Relaxed crystal structures

Mo2CH (P63/mmc), relaxed in r2SCAN:
{"group": "P6_3/mmc", "cell": {"a": 2.92, "c": 10.363}, "sites": [["H", "2a", 0, 0, 0], ["C", "2c", "1/3", "2/3", 0.25], ["Mo", "4f", "1/3", "2/3", 0.6163]]}

Mo2CH (P63/mmc), relaxed in r2SCAN:
{"group": "P6_3/mmc", "cell": {"a": 3.042, "c": 10.108}, "sites": [["C", "2a", 0, 0, 0], ["H", "2c", "1/3", "2/3", 0.25], ["Mo", "4f", "1/3", "2/3", 0.6168]]}

Mo2C (P63/mmc), relaxed in r2SCAN:
{"group": "P6_3/mmc", "cell": {"a": 3.04, "c": 9.85}, "sites": [["C", "2a", 0, 0, 0], ["Mo", "4f", "1/3", "2/3", 0.6222]]}
